Relaxed structures from a DFT study of a free-standing (011) film of 8 cation layers cut from polar orthorhombic (Pca21) ZrO2; polar axis c, at +1.5% biaxial strain, bare, faces named by its polarization as cut

They can include metastable forms, forms that only their symmetry keeps from distorting, and reference structures, such as a clean host or a free molecule. Many lattices were held, and may come from another functional. Learned potentials proposed many of the starting structures, and made any amorphous part.

A bulk crystal (ZrO2), relaxed in r2SCAN+rVV10 with the lattice of the film's plane held:
{"group": "Pc", "cell": {"a": 5.065, "b": 5.352, "c": 5.098, "beta": 91.54}, "sites": [["O", "2a", 0.0655, 0.384, 0.1028], ["O", "2a", 0.4641, 0.0232, 0.9967], ["O", "2a", 0.5347, 0.4759, 0.498], ["O", "2a", 0.9331, 0.1141, 0.606], ["Zr", "2a", 0.2675, 0.2823, 0.7461], ["Zr", "2a", 0.735, 0.2202, 0.2484]]}

A film (32 O and 16 Zr atoms), relaxed in r2SCAN+rVV10:
48
Lattice="5.3522 0 0 0 7.2826 0 0 0 26.9" pbc="T T F"
O 2.543 1.561 6.999
O 2.543 5.202 6.999
O 0.085 1.56 7.054
O 0.085 5.201 7.055
Zr 1.41 3.382 7.402
Zr 1.41 7.024 7.402
Zr 4.017 1.56 8.478
Zr 4.017 5.201 8.478
O 2.884 3.381 8.766
O 2.885 7.022 8.766
O 0.081 3.38 8.921
O 0.082 7.021 8.921
O 4.325 1.559 10.628
O 4.325 5.2 10.628
O 1.516 1.557 10.785
O 1.516 5.199 10.785
Zr 0.497 3.379 11.011
Zr 0.497 7.02 11.011
Zr 3.052 1.556 12.228
Zr 3.052 5.197 12.228
O 2.023 3.377 12.461
O 2.023 7.019 12.461
O 4.567 3.379 12.586
O 4.567 7.02 12.586
O 3.503 1.558 14.315
O 3.503 5.199 14.315
O 0.695 1.556 14.442
O 0.695 5.197 14.442
Zr 5.02 3.378 14.672
Zr 5.02 7.019 14.672
Zr 2.225 1.555 15.891
Zr 2.225 5.196 15.891
O 1.206 3.376 16.115
O 1.206 7.018 16.115
O 3.75 3.378 16.273
O 3.75 7.02 16.273
O 2.646 1.557 17.979
O 2.646 5.199 17.979
O 5.196 1.558 18.135
O 5.196 5.199 18.135
Zr 4.066 3.38 18.422
Zr 4.066 7.021 18.422
Zr 1.321 1.557 19.499
Zr 1.321 5.198 19.499
O 2.647 3.378 19.848
O 2.647 7.02 19.848
O 0.189 3.378 19.901
O 0.189 7.019 19.901
